Relaxed structures: amorphous SiO2/HfO2 with an oxide layer of 75% Y and 25% Be

Each slab has the added oxide between SiO2 below and HfO2 above. Learned potentials melted, quenched and relaxed it. DFT then relaxed only its middle, for up to 12 steps.

A slab (Be2Hf24O107Si24Y6), relaxed in r2SCAN:
163
Lattice="10.5 0 0 0 10.5 0 0 0 29" pbc="T T F"
O 8.869 8.301 5.329
O 10.175 5.834 5.45
O 0.759 0.532 5.587
O 0.396 3.266 5.632
O 6.502 7.397 5.576
O 6.655 10.052 5.579
O 6.299 2.237 5.716
O 8.28 4 5.731
O 0.887 8.255 5.891
Si 10.03 7.358 6.017
Si 7.415 8.677 5.973
Si 9.808 4.388 6.125
O 5.803 4.938 6.128
Si 6.811 3.659 6.322
Si 0.844 1.93 6.437
Si 6.358 0.833 6.56
Si 0.954 9.727 6.572
Si 6.037 6.415 6.772
O 2.39 1.992 7
O 2.43 9.941 7.24
O 4.859 0.7 7.276
O 4.779 7.23 7.413
O 7.738 0.859 7.459
O 10.222 1.77 7.637
O 9.678 7.114 7.58
O 7.6 8.695 7.616
O 10.159 9.803 7.594
Si 3.263 0.778 7.711
O 9.866 4.404 7.74
O 6.827 3.411 7.919
O 7.197 6.24 7.93
Si 9.21 0.554 8.106
Si 8.287 7.394 8.348
O 2.878 5.903 8.481
O 4.265 3.652 8.738
Si 3.914 7.117 8.757
O 1.534 3.75 9.128
Si 5.834 3.409 9.203
Si 10.483 4.248 9.202
O 3.33 0.633 9.341
Si 2.958 4.472 9.255
O 3.221 8.494 9.277
O 9.164 0.44 9.719
O 8.487 7.524 9.907
O 6.188 2.074 10.043
O 10.355 5.618 9.992
O 4.873 6.791 10.037
O 9.653 3.251 10.166
O 6.075 4.576 10.317
Si 3.235 9.784 10.272
O 0.496 7.889 10.61
O 3.391 4.777 10.788
Si 9.733 6.88 10.764
Si 4.875 5.456 10.939
O 1.854 9.994 11.125
Si 9.055 0.412 11.321
O 4.434 9.604 11.38
Si 6.671 2.034 11.611
O 7.527 0.635 11.754
Si 9.379 3.211 11.755
Si 0.76 8.967 11.761
O 7.79 3.192 11.981
O 9.748 9.641 12.009
O 9.924 1.635 12.096
O 9.188 6.652 12.223
O 4.98 5.687 12.517
O 5.461 2.163 12.601
Si 4.99 9.125 12.844
O 10.214 3.989 12.883
O 2.259 3.071 13.018
O 6.501 8.709 13.013
O 1.167 8.41 13.155
O 2.259 5.93 13.396
Be 1.663 4.455 13.46
O 4.034 7.86 13.477
Si 3.868 6.227 13.566
Y 8.34 7.773 13.838
Y 3.878 1.949 13.939
Hf 0.6 2.206 13.967
O 4.421 10.212 13.98
Be 1.25 7.19 14.068
O 10.337 6.737 14.808
O 1.919 1.058 14.885
O 1.146 4.069 14.951
O 4.26 5.567 14.985
O 7.496 6.102 15.06
O 9.597 2.222 15.247
Y 9.406 4.745 15.362
O 2.055 7.942 15.428
Hf 3.739 8.972 15.496
O 9.171 9.011 15.557
O 3.819 2.784 16.026
O 5.257 7.983 16.083
O 6.563 1.297 16.15
Y 8.628 0.479 16.338
Hf 5.895 6.109 16.251
Hf 0.284 8.004 16.425
Hf 2.466 4.69 16.51
O 6.33 4.231 16.947
O 1.143 6.072 17.035
Y 2.168 1.392 17.073
Hf 5.487 2.424 17.211
O 3.395 9.838 17.227
O 0.621 10.034 17.182
O 9.039 4.827 17.446
O 4.038 5.563 17.525
O 1.64 3.399 17.669
O 7.262 9.767 17.969
O 6.943 6.635 18.145
O 4.144 1.398 18.43
O 9.354 0.928 18.49
O 10.346 7.871 18.463
Hf 7.465 4.607 18.735
O 6.926 2.536 18.815
Y 0.258 5.485 18.987
Hf 0.079 9.763 19.088
O 4.774 7.992 19.215
Hf 6.876 8.33 19.215
Hf 3.93 10.039 19.158
Hf 7.591 0.784 19.456
Hf 4.046 6.022 19.46
O 2.255 5.225 19.843
O 2.019 9.942 19.788
O 5.593 4.876 19.869
O 8.984 4.676 19.985
O 8.741 9.518 20.013
O 5.841 10.121 19.956
O 0.315 0.84 21.571
O 3.819 0.835 21.571
O 7.323 0.839 21.575
O 0.319 6.091 21.583
O 3.821 6.086 21.58
O 7.326 6.088 21.579
O 0.322 3.563 21.779
O 3.818 3.559 21.769
O 7.324 3.562 21.774
O 0.323 8.81 21.771
O 3.824 8.808 21.765
O 7.327 8.811 21.769
Hf 2.072 4.677 22.067
Hf 5.571 4.676 22.06
Hf 9.073 4.68 22.067
Hf 2.073 9.925 22.051
Hf 5.575 9.926 22.054
Hf 9.074 9.93 22.057
Hf 0.321 2.088 23.161
Hf 3.819 2.088 23.156
Hf 7.321 2.09 23.161
Hf 0.324 7.344 23.166
Hf 3.825 7.342 23.161
Hf 7.326 7.342 23.162
O 2.069 0.795 23.522
O 5.571 0.795 23.527
O 9.071 0.797 23.532
O 2.073 6.049 23.537
O 5.576 6.046 23.532
O 9.073 6.05 23.541
O 2.073 3.236 23.594
O 5.568 3.237 23.584
O 9.07 3.239 23.593
O 2.076 8.491 23.584
O 5.575 8.489 23.582
O 9.075 8.493 23.589

A slab (Be2Hf24O107Si24Y6), relaxed in r2SCAN:
163
Lattice="10.5 0 0 0 10.5 0 0 0 29" pbc="T T F"
O 4.819 0.511 5.408
O 2.461 5.691 5.572
O 5.513 8.206 5.56
O 10.147 10.12 5.648
O 2.208 0.648 5.736
O 5.112 5.533 5.749
O 7.657 6.452 5.713
O 1.726 8.403 5.675
O 7.354 10.024 5.676
O 3.628 3.132 5.762
O 10.402 6.494 5.942
Si 5.764 9.775 6.003
Si 3.611 1.467 6.085
Si 3.704 4.766 6.175
Si 6.106 6.777 6.152
Si 1.471 6.856 6.21
Si 1.202 9.896 6.155
Si 8.765 9.824 6.493
Si 8.962 6.721 6.684
O 8.879 8.307 7.089
O 5.441 9.821 7.61
O 8.666 0.412 7.682
O 3.866 1.414 7.685
O 8.414 3.063 7.83
O 3.632 4.993 7.795
O 1.766 6.825 7.819
O 6.324 6.992 7.757
O 1.096 9.805 7.759
O 8.94 5.704 7.964
Si 5.03 0.634 8.502
Si 7.987 1.631 8.479
O 6.371 1.542 8.552
Si 3.048 6.274 8.64
Si 8.961 4.293 8.76
O 4.09 7.516 8.838
O 1.166 1.495 9.065
O 0.04 3.918 9.121
Si 5.66 7.272 9.177
Si 1.431 10.399 9.2
O 2.878 9.742 9.596
O 9.071 1.743 9.802
Si 0.096 2.42 9.859
O 2.398 5.696 10.009
O 5.682 5.904 10.011
O 4.731 0.764 10.093
O 7.957 4.45 10.085
O 6.434 8.37 10.06
O 5.41 3.395 10.216
Si 6.385 4.613 10.63
O 0.813 9.893 10.669
Si 5.288 1.987 11.021
Si 2.352 9.361 11.134
O 6.836 1.666 11.394
O 0.663 2.505 11.399
Si 2.255 6.189 11.54
O 2.358 7.79 11.536
Si 7.124 8.321 11.567
O 7.917 9.749 11.653
O 8.118 7.106 11.847
O 6.406 4.805 12.237
Si 7.756 0.707 12.296
O 4.322 2.166 12.285
O 3.433 5.381 12.314
O 0.858 5.719 12.295
O 3.106 10.14 12.271
Be 0.03 1.653 12.539
O 5.903 8.246 12.66
O 9.083 1.399 12.833
Y 2.577 3.218 12.773
Y 8.328 5.367 13.012
O 6.803 0.504 13.63
Y 5.021 6.274 13.611
Y 4.679 9.87 13.689
O 0.94 1.45 13.782
O 10.056 4.006 13.77
Si 0.515 5.351 13.903
O 1.974 4.933 14.441
O 9.918 6.386 14.514
O 3.976 7.95 14.5
O 2.945 2.321 14.858
O 7.089 5.801 14.893
Si 1.963 1.013 14.994
O 7.247 2.861 14.964
O 2.784 10.151 14.96
Si 7.027 1.232 15.102
O 4.689 4.53 15.072
Be 2.7 8.559 15.104
Y 9.762 2.393 15.386
O 5.66 0.568 15.732
O 8.368 0.755 15.833
O 1.535 7.86 15.75
Hf 2.965 4.057 16.058
Hf 6.369 4.318 16.195
Y 8.577 7.024 16.232
O 0.94 0.96 16.289
O 0.897 3.639 16.332
O 7.725 8.976 17.346
O 2.31 5.543 17.439
O 7.565 5.518 17.379
O 3.244 2.737 17.505
O 6.632 2.36 17.595
O 5.067 5.093 17.632
O 10.188 6.168 17.579
Hf 1.326 7.439 17.587
O 5.051 8.793 17.571
Hf 6.133 10.37 17.577
O 9.412 3.103 17.812
O 2.39 9.241 17.896
Hf 0.421 4.367 18.045
Hf 0.871 0.107 18.126
O 10.376 8.762 18.256
O 9.605 0.595 18.922
O 4.66 0.333 19.02
Hf 8.063 2.214 18.963
Hf 6.495 5.723 19.071
Hf 8.594 9.188 19.133
Hf 3.478 5.393 19.172
Hf 3.876 8.801 19.158
Hf 3.743 2.103 19.258
O 7.215 0.257 19.444
O 4.798 6.943 19.453
O 2.254 7.275 19.514
O 2.009 0.798 19.57
O 1.776 4.026 19.566
O 7.462 7.451 19.62
O 7.33 3.961 19.692
O 4.58 3.86 19.786
O 3.26 2.156 21.263
O 8.512 2.156 21.281
O 3.255 5.654 21.263
O 8.507 5.66 21.28
O 3.261 9.169 21.264
O 8.516 9.166 21.282
O 0.73 2.156 21.468
O 5.986 2.158 21.473
O 0.727 5.655 21.464
O 5.982 5.66 21.467
O 0.733 9.158 21.469
O 5.987 9.161 21.473
Hf 1.847 0.408 21.75
Hf 1.843 3.906 21.747
Hf 1.842 7.407 21.746
Hf 7.102 0.409 21.767
Hf 7.098 3.908 21.763
Hf 7.097 7.409 21.764
Hf 4.507 2.157 22.854
Hf 9.764 2.154 22.864
Hf 4.505 5.657 22.852
Hf 9.761 5.654 22.863
Hf 4.51 9.161 22.852
Hf 9.766 9.156 22.864
O 3.216 0.413 23.225
O 8.47 0.408 23.243
O 3.212 3.909 23.22
O 8.466 3.907 23.237
O 3.213 7.41 23.215
O 8.467 7.408 23.237
O 0.413 0.405 23.284
O 5.656 0.408 23.286
O 0.409 3.905 23.282
O 5.652 3.911 23.281
O 0.409 7.402 23.279
O 5.652 7.408 23.283

A slab (Be2Hf24O107Si24Y6), relaxed in r2SCAN:
163
Lattice="10.5 0 0 0 10.5 0 0 0 29" pbc="T T F"
O 3.032 5.545 5.331
O 3.666 2.724 5.407
O 1.016 7.548 5.365
O 8.821 7.913 5.632
O 10.329 9.98 5.556
O 4.324 0.111 5.792
O 6.169 8.656 5.755
O 1.853 0.997 5.938
O 6.963 6.157 5.995
Si 2.386 6.914 6.012
O 3.54 8.05 5.993
Si 10.304 8.427 6.034
O 9.912 2.078 6.052
Si 3.625 4.202 6.097
Si 3.38 1.358 6.259
Si 7.364 7.682 6.299
Si 4.714 9.126 6.337
Si 0.332 0.782 6.374
O 7.902 3.769 6.484
O 5.187 4.408 6.464
O 10.488 4.592 6.776
Si 6.7 4.818 6.841
Si 9.413 3.357 6.919
O 2.556 3.998 7.32
O 1.871 6.428 7.496
Si 1.29 4.928 7.732
O 10.494 8.426 7.664
O 3.558 1.579 7.866
O 7.48 7.823 7.898
O 4.841 9.188 7.938
O 0.295 0.471 7.978
O 9.469 2.91 8.48
O 6.757 5.049 8.453
Si 10.331 9.633 8.753
O 4.723 3.605 9.08
O 5.565 0.993 9.233
Si 4.322 2.074 9.184
O 0.991 4.513 9.244
O 8.792 9.688 9.241
Si 7.698 8.495 9.35
Si 5.119 9.926 9.339
Si 10.1 3.801 9.668
Si 5.729 4.712 9.713
O 9.079 5.034 9.819
O 6.365 9.137 10.04
O 0.798 9.159 9.969
O 4.768 5.874 10.319
O 3.857 9.858 10.345
O 8.111 7.39 10.429
O 3.437 1.91 10.522
O 6.643 4.117 10.928
Si 9.087 6.211 10.902
O 2.618 7.36 10.882
O 10.361 2.948 10.976
O 0.083 6.761 11.042
Si 1.15 7.966 11.02
Si 3.593 0.584 11.449
Si 3.873 6.51 11.575
O 2.184 0.368 12.181
O 10.049 0.651 12.167
O 8.516 5.535 12.249
Si 7.47 4.264 12.314
O 4.838 0.58 12.432
Si 9.926 2.287 12.379
O 4.827 7.503 12.383
O 0.819 8.683 12.486
O 8.38 2.873 12.639
O 3.227 5.505 12.657
Y 5.864 9.237 12.776
Si 0.814 10.327 12.788
O 7.879 9.336 13.393
O 0.356 2.633 13.618
O 6.639 4.402 13.65
O 0.778 10.258 14.398
Y 2.946 5.69 14.719
Y 0.485 7.911 14.782
O 0.785 5.736 14.873
O 8.662 1.22 15.13
Y 7.637 3.162 15.077
O 3.912 1.074 15.209
Hf 7.873 9.919 15.203
O 5.846 9.618 15.277
O 2.513 7.77 15.398
Y 0.32 1.611 15.469
O 2.769 3.5 15.735
O 9.25 8.677 15.83
Si 4.053 2.492 15.89
O 5.524 3.198 15.869
O 9.586 3.788 15.915
Be 0.184 4.885 15.945
Be 4.662 10.411 15.856
O 0.499 7.548 17.444
O 4.355 10.146 17.403
O 7.632 2.384 17.532
O 0.697 4.899 17.502
O 4.401 7.512 17.53
Y 2.455 8.662 17.482
O 7.617 10.133 17.517
O 0.521 10.219 17.47
O 3.994 2.261 17.552
O 0.657 2.372 17.589
O 7.569 4.824 17.649
O 7.611 7.606 17.64
O 4.115 4.785 17.741
Hf 9.408 8.753 17.896
Hf 9.323 3.548 17.99
Hf 2.353 3.588 18.021
Hf 5.895 3.583 17.998
Hf 5.942 8.71 17.981
Hf 4.08 0.845 19.138
Hf 0.659 0.885 19.113
Hf 7.636 0.938 19.092
Hf 0.655 6.274 19.103
Hf 4.169 6.255 19.142
Hf 7.643 6.227 19.156
O 2.405 7.286 19.219
O 9.377 2.039 19.348
O 5.843 2.052 19.31
O 2.395 2.094 19.403
O 9.405 7.331 19.41
O 5.921 7.357 19.515
O 2.431 10.076 19.496
O 2.291 4.808 19.608
O 5.903 4.826 19.614
O 9.416 4.819 19.557
O 5.873 10.041 19.564
O 9.37 10.049 19.559
O 0.632 0.703 21.256
O 4.139 0.705 21.25
O 7.642 0.699 21.259
O 7.634 5.949 21.256
O 0.628 5.95 21.256
O 4.137 5.95 21.252
O 0.632 3.426 21.444
O 4.135 3.429 21.445
O 7.633 3.422 21.445
O 0.636 8.678 21.447
O 4.14 8.68 21.436
O 7.642 8.675 21.447
Hf 2.383 4.546 21.738
Hf 5.886 4.546 21.739
Hf 9.382 4.545 21.738
Hf 2.389 9.797 21.734
Hf 5.893 9.798 21.734
Hf 9.389 9.798 21.745
Hf 0.634 1.962 22.837
Hf 4.136 1.963 22.834
Hf 7.635 1.961 22.84
Hf 0.633 7.212 22.836
Hf 4.136 7.215 22.829
Hf 7.635 7.21 22.837
O 2.391 0.673 23.201
O 5.887 0.674 23.203
O 9.39 0.673 23.216
O 2.384 5.926 23.202
O 5.886 5.924 23.208
O 9.383 5.921 23.208
O 2.384 3.114 23.265
O 5.884 3.115 23.269
O 9.383 3.113 23.265
O 2.39 8.365 23.259
O 5.884 8.365 23.259
O 9.386 8.363 23.272

A slab (Be2Hf24O107Si24Y6), relaxed in r2SCAN:
163
Lattice="10.5 0 0 0 10.5 0 0 0 29" pbc="T T F"
O 9.397 2.346 5.389
O 0.727 4.237 5.422
O 8.346 4.826 5.396
Si 9.644 3.925 5.79
O 1.41 1.772 5.858
O 10.32 10.194 5.879
O 6.551 6.678 6.002
O 3.377 3.662 6.066
Si 10.37 1.303 6.175
Si 1.814 3.294 6.269
O 2.364 9.515 6.383
Si 7.235 5.285 6.512
O 4.699 8.564 6.607
O 6.019 4.172 6.657
Si 0.819 9.331 6.834
O 4.219 6.012 6.927
Si 4.443 4.417 7.05
Si 5.361 7.169 6.994
O 0.429 7.787 7.163
O 9.6 4.135 7.377
Si 3.451 9.07 7.512
O 9.992 1.498 7.756
O 1.483 3.366 7.867
O 7.773 5.666 8.022
O 2.749 7.837 8.349
O 0.869 9.965 8.334
Si 0.24 4.218 8.496
Si 1.226 7.245 8.511
O 5.928 7.349 8.522
O 4.053 10.207 8.514
O 4.112 3.984 8.574
O 0.948 5.666 8.607
O 8.434 7.922 8.884
Si 10.428 0.563 9.009
Si 7.318 6.783 9.064
O 9.307 10.156 9.747
O 0.454 7.902 9.799
Si 4.181 0.402 9.925
O 3.63 1.937 9.92
O 10.098 3.919 9.932
Si 9.467 8.552 9.954
Si 4.341 3.395 10.08
O 0.643 1.41 10.189
O 5.766 0.429 10.32
O 7.062 6.162 10.541
O 5.828 2.977 10.74
O 3.761 4.524 11.111
O 3.362 10.169 11.128
O 8.896 8.037 11.354
Si 6.037 1.51 11.507
Si 9.768 4.141 11.495
Si 0.693 1.475 11.828
O 8.158 4.099 11.772
Si 7.206 5.4 11.95
O 10.23 5.643 11.975
O 10.416 2.883 12.297
O 7.364 1.132 12.359
O 2.213 1.725 12.378
O 0.189 0.123 12.463
Si 3.367 0.58 12.488
Si 9.443 7.016 12.468
O 4.811 1.331 12.569
Si 4.061 4.946 12.688
O 5.801 5.165 12.74
O 7.993 6.375 13.037
O 3.52 6.331 13.313
O 10.247 7.927 13.497
O 3.84 3.667 13.62
Be 10.348 9.859 13.747
O 3.163 10.161 13.796
Si 7.601 0.634 13.923
O 8.874 10.212 14.291
O 6.29 10.305 14.482
Y 2.529 8.024 14.745
O 7.656 2.025 14.791
Y 6.004 6.231 14.881
O 0.667 9.584 15.086
Be 3.421 0.247 15.184
O 4.803 8.163 15.157
Y 2.5 3.265 15.282
O 7.336 7.975 15.337
O 0.698 4.481 15.459
Si 6.124 9.033 15.488
O 0.836 1.763 15.611
Y 9.518 3.088 15.611
Y 9.54 8.106 15.62
O 4.111 1.517 15.725
Y 5.864 3.016 15.697
O 7.514 4.778 15.719
O 4.536 4.868 15.827
O 0.949 7.029 15.882
O 2.9 9.837 16.352
Hf 0.895 0.152 16.8
O 6.137 9.601 17.042
Hf 0.844 5.488 17.207
O 9.462 9.626 17.286
O 9.267 1.702 17.432
O 2.529 4.123 17.366
O 6.111 1.559 17.509
O 9.534 4.317 17.459
O 6.002 6.677 17.471
O 9.359 6.863 17.53
O 2.704 6.677 17.607
Hf 4.245 0.407 17.701
O 6.036 4.131 17.678
O 2.434 1.323 17.793
Hf 4.261 5.319 17.837
Hf 7.762 5.353 17.832
Hf 7.821 0.296 17.896
O 1.042 9.208 18.554
O 4.229 9.174 18.812
Hf 6.037 7.971 19.032
Hf 9.688 8.188 19.008
Hf 2.35 2.854 19.119
Hf 9.638 2.917 19.115
Hf 2.531 7.967 19.107
O 7.756 9.198 19.139
Hf 6.023 2.821 19.185
O 0.788 4.104 19.179
O 4.187 3.907 19.317
O 7.829 3.947 19.333
O 4.402 1.372 19.509
O 7.66 6.668 19.521
O 0.74 6.869 19.538
O 7.734 1.391 19.566
O 0.66 1.57 19.606
O 4.37 6.697 19.571
O 2.516 2.624 21.203
O 6.016 2.626 21.203
O 9.51 2.628 21.205
O 2.515 7.876 21.215
O 6.016 7.878 21.216
O 9.508 7.879 21.217
O 2.517 0.097 21.4
O 6.018 0.098 21.403
O 9.517 0.099 21.403
O 2.518 5.35 21.406
O 6.019 5.351 21.408
O 9.518 5.352 21.41
Hf 0.767 1.213 21.686
Hf 4.269 1.212 21.686
Hf 7.766 1.216 21.689
Hf 0.767 6.465 21.7
Hf 4.269 6.464 21.7
Hf 7.767 6.468 21.703
Hf 2.518 3.875 22.789
Hf 6.019 3.875 22.791
Hf 9.518 3.876 22.792
Hf 2.517 9.131 22.795
Hf 6.017 9.13 22.798
Hf 9.516 9.132 22.799
O 0.766 2.582 23.157
O 4.267 2.581 23.158
O 7.766 2.583 23.163
O 0.771 5.023 23.223
O 4.268 5.022 23.222
O 7.769 5.024 23.224
O 0.764 7.836 23.17
O 4.266 7.835 23.172
O 7.764 7.836 23.178
O 0.768 10.278 23.217
O 4.266 10.278 23.218
O 7.767 10.279 23.22

A slab (Be2Hf24O107Si24Y6), relaxed in r2SCAN:
163
Lattice="10.5 0 0 0 10.5 0 0 0 29" pbc="T T F"
O 6.332 1.3 5.331
O 9.19 0.723 5.352
O 3.861 0.31 5.495
O 1.359 10.039 5.578
O 3.289 8.157 5.758
O 3.444 5.372 5.911
Si 7.74 1.018 6.105
Si 2.856 9.693 6.14
Si 10.483 0.13 6.223
Si 4.929 1.329 6.185
O 4.402 2.863 6.265
Si 3.821 6.833 6.537
O 5.456 6.79 6.554
O 7.414 4.981 6.824
O 1.947 3.514 6.91
Si 3.469 4.04 6.86
O 8.003 7.577 6.92
O 7.447 10.14 6.887
O 0.426 1.409 7.093
O 7.867 2.301 7.092
O 9.841 3.925 7.058
O 9.927 9.384 7.096
Si 6.879 6.454 7.249
Si 0.567 2.962 7.484
Si 8.284 3.799 7.52
Si 8.409 9.022 7.525
O 5.157 0.792 7.718
O 3.045 9.826 7.771
O 3.082 6.84 8.015
O 3.98 4.497 8.365
O 5.314 8.679 8.539
Si 4.472 10.071 8.544
O 6.716 6.516 8.868
O 0.556 2.949 9.102
O 8.104 3.951 9.112
O 8.279 9.181 9.117
Si 3.396 5.787 9.193
Si 5.733 7.513 9.679
O 9.894 0.604 9.758
O 2.096 5.408 10.075
O 4.478 6.544 10.119
O 4.101 10.485 10.082
Si 0.328 1.836 10.237
Si 9.059 9.852 10.387
O 1.885 1.407 10.458
Si 8.393 3.675 10.656
O 4.426 2.409 10.949
Si 3.374 1.126 10.987
O 6.369 8.022 11.038
O 10.088 8.846 11.131
O 9.708 2.75 11.169
O 7.098 2.901 11.201
O 8.44 5.156 11.326
O 8.048 10.399 11.569
Si 1.74 5.259 11.652
Si 5.722 2.582 11.931
O 0.311 5.929 12.067
O 1.731 3.745 12.165
O 0.406 0.47 12.422
O 2.847 6.156 12.444
O 1.931 8.711 12.427
Si 0.406 9.351 12.485
O 3.291 0.886 12.599
Si 9.366 5.504 12.61
O 6.02 1.139 12.681
Si 7.373 0.235 13.002
O 5.27 3.66 13.024
Y 6.491 7.455 13.043
Si 2.775 7.576 13.232
O 9.249 4.144 13.534
O 4.298 8.093 13.486
Y 10.212 2.068 13.605
Y 3.177 3.059 13.603
O 8.732 6.553 13.661
O 10.19 8.845 13.818
O 6.651 9.507 13.786
O 8.313 1.026 14.063
Y 4.435 10.29 14.056
O 6.41 5.657 14.243
Be 5.37 4.54 14.416
O 2.047 7.305 14.669
O 1.418 2.777 14.844
O 3.863 4.835 14.89
O 4.405 1.777 15.049
Hf 7.97 4.671 15.089
Y 10.254 7.478 15.384
O 6.196 3.644 15.573
O 10.494 0.492 15.706
O 3.02 9.867 15.803
O 9.276 3.092 15.908
O 0.778 5.501 15.858
Hf 2.798 5.96 16.06
Si 5.438 2.303 16.175
Hf 8.572 0.798 16.343
O 8.549 6.064 16.341
O 6.623 1.25 16.429
Hf 0.711 3.572 16.417
Be 3.596 8.984 16.927
Hf 1.425 10.494 16.922
O 3.719 7.442 17.132
O 8.262 9.487 17.096
O 0.773 8.537 17.161
O 2.492 4.455 17.411
O 1.284 2.004 17.598
O 4.601 2.515 17.561
O 9.085 1.426 18.212
O 7.509 4.081 18.233
Hf 8.214 5.901 18.284
O 3.72 9.707 18.26
O 6.902 7.318 18.397
O 10.053 6.46 18.699
Hf 3.805 3.81 18.895
Hf 7.481 9.168 18.905
O 0.85 10.38 18.985
O 6.7 0.543 19.122
O 4.376 5.643 19.104
Hf 0.44 8.191 19.132
Hf 4.133 7.58 19.219
Hf 7.557 2.421 19.321
Hf 0.416 1.791 19.417
Y 4.643 0.558 19.659
O 2.233 2.932 19.879
O 5.566 2.927 19.917
O 2.296 8.046 19.875
O 5.579 8.832 19.942
O 9.167 8.813 19.889
O 9.375 3.069 19.993
O 0.494 1.831 21.559
O 3.991 1.832 21.561
O 7.493 1.831 21.56
O 0.495 7.082 21.563
O 3.992 7.081 21.564
O 7.49 7.083 21.564
O 0.492 4.353 21.752
O 3.992 4.353 21.757
O 7.493 4.353 21.755
O 0.492 9.603 21.755
O 3.995 9.606 21.753
O 7.491 9.603 21.758
Hf 2.241 3.235 22.045
Hf 5.742 3.236 22.045
Hf 9.242 3.235 22.044
Hf 2.243 8.486 22.047
Hf 9.242 8.485 22.049
Hf 5.741 8.484 22.05
Hf 0.493 0.57 23.141
Hf 3.994 0.57 23.142
Hf 7.493 0.569 23.143
Hf 0.493 5.819 23.142
Hf 3.992 5.819 23.145
Hf 7.492 5.819 23.143
O 2.241 1.859 23.517
O 5.743 1.853 23.512
O 9.242 1.855 23.513
O 2.242 7.11 23.52
O 5.739 7.105 23.52
O 9.242 7.106 23.517
O 2.24 4.668 23.571
O 5.743 4.664 23.574
O 9.243 4.666 23.572
O 2.244 9.919 23.57
O 5.742 9.913 23.579
O 9.243 9.916 23.575

A slab (Be2Hf24O107Si24Y6), relaxed in r2SCAN:
163
Lattice="10.5 0 0 0 10.5 0 0 0 29" pbc="T T F"
O 3.067 4.83 5.373
O 4.667 7.1 5.441
O 5.625 4.54 5.493
O 2.52 8.545 5.568
O 5.421 1.825 5.754
O 1.335 2.779 5.783
O 0.708 10.421 5.825
Si 4.436 5.567 5.887
O 0.04 7.7 5.903
O 4.965 9.688 5.886
O 9.241 5.176 6.013
Si 4.02 8.399 6.177
O 3.071 0.876 6.274
O 7.597 3.036 6.252
Si 1.106 8.886 6.286
Si 1.522 1.25 6.388
Si 5.995 3.208 6.358
Si 2.011 4.146 6.415
Si 4.64 0.647 6.519
Si 10.241 6.297 6.681
O 1.077 5.396 6.869
Si 8.636 4.002 6.983
O 4.352 5.691 7.508
O 9.753 3.099 7.724
O 2.792 3.655 7.768
O 3.855 8.33 7.807
O 1.115 1.322 7.933
O 5.402 3.393 7.882
O 1.316 8.785 7.912
O 5.012 0.699 8.104
O 7.817 4.798 8.139
O 9.558 6.74 8.1
Si 4.153 4.334 8.367
Si 10.461 2.067 8.742
Si 2.661 8.774 8.829
O 9.371 0.937 9.024
Si 8.626 5.834 9.069
O 7.504 7.052 9.373
O 3.316 10.011 9.649
Si 4.888 10.482 9.565
O 4.125 4.715 9.882
O 5.895 9.212 9.927
O 2.284 7.711 10.045
O 0.518 2.775 10.085
O 8.445 9.477 10.194
Si 7.277 8.378 10.261
Si 9.528 0.119 10.411
O 8.928 5.121 10.503
O 5.057 1.141 10.685
O 0.496 10.104 10.774
Si 1.598 7.013 11.335
O 10.455 7.17 11.307
Si 3.583 4.698 11.399
O 2.108 5.475 11.432
O 9.256 1.368 11.499
Si 0.015 2.416 11.575
O 3.453 3.09 11.704
O 7.631 7.779 11.766
Si 4.359 1.77 12.005
Si 8.803 4.676 12.078
O 4.597 5.441 12.345
Si 9.168 7.525 12.271
O 10.195 3.825 12.379
O 7.713 3.634 12.527
O 1.052 1.812 12.628
O 1.988 7.83 12.747
Y 1.494 10.184 12.671
O 3.466 0.675 12.816
O 9.623 8.889 13.039
O 8.918 6.052 13.065
O 5.457 2.138 13.162
O 7.976 0.389 14.088
Hf 7.221 2.454 14.214
Y 4.891 5.371 14.418
Si 2.183 7.721 14.444
Si 9.077 9.772 14.381
Y 0.301 2.734 14.511
O 10.486 0.105 14.742
O 2.336 9.345 14.764
Y 4.108 1.6 14.911
O 3.597 3.676 14.875
O 6.82 4.335 14.884
O 3.377 6.821 14.874
O 0.809 7.245 15.185
O 8.89 2.674 15.429
O 8.847 8.514 15.405
O 0.894 4.454 15.616
Y 8.037 6.01 15.578
O 1.897 1.801 15.672
O 6.093 6.869 15.748
O 6.116 1.639 15.848
Be 10.14 7.973 16.169
Be 0.786 5.92 16.25
Hf 1.478 10.42 16.305
Hf 2.597 3.803 16.607
O 9.838 6.534 16.938
O 3.89 2.206 17.173
O 0.267 9.083 17.183
O 4.15 4.992 17.283
Y 8.537 1.766 17.375
O 3.092 10.009 17.493
O 7.263 5.404 17.6
O 1.67 5.827 17.564
Hf 5.579 6.537 17.615
O 7.2 0.077 17.697
O 0.205 1.143 17.818
Hf 5.475 1.317 17.857
O 6.691 2.685 18.532
O 6.312 8.023 18.64
O 2.063 3.477 18.723
O 3.834 7.285 18.681
O 9.284 3.249 18.861
Hf 0.097 6.73 18.866
Hf 3.305 5.307 19.118
Hf 0.095 9.866 19.149
O 9.185 8.391 19.206
Hf 3.397 9.128 19.222
Hf 7.468 4.416 19.273
Hf 7.39 9.431 19.29
Hf 0.547 2.482 19.425
O 1.504 8.418 19.42
O 5.207 0.075 19.554
O 5.435 5.372 19.642
O 8.947 0.488 19.768
O 1.639 0.675 19.83
O 9 5.732 19.761
O 1.601 5.84 19.928
O 0.096 4.399 21.398
O 3.594 4.398 21.399
O 7.093 4.399 21.397
O 0.095 9.65 21.396
O 3.594 9.648 21.397
O 7.095 9.649 21.394
O 0.096 1.677 21.59
O 3.596 1.676 21.591
O 7.095 1.675 21.59
O 0.096 6.926 21.591
O 3.595 6.924 21.594
O 7.096 6.925 21.59
Hf 1.845 0.563 21.881
Hf 5.345 0.562 21.88
Hf 8.846 0.563 21.879
Hf 1.845 5.812 21.883
Hf 5.345 5.811 21.882
Hf 8.846 5.812 21.881
Hf 0.096 3.148 22.98
Hf 3.596 3.147 22.982
Hf 7.096 3.147 22.981
Hf 0.096 8.399 22.981
Hf 3.596 8.398 22.981
Hf 7.096 8.398 22.978
O 1.846 2 23.405
O 5.346 2.002 23.405
O 8.845 2 23.404
O 1.843 4.442 23.357
O 5.345 4.444 23.356
O 8.845 4.441 23.354
O 1.845 7.251 23.406
O 5.347 7.253 23.404
O 8.846 7.251 23.406
O 1.843 9.693 23.354
O 5.346 9.693 23.354
O 8.844 9.692 23.351
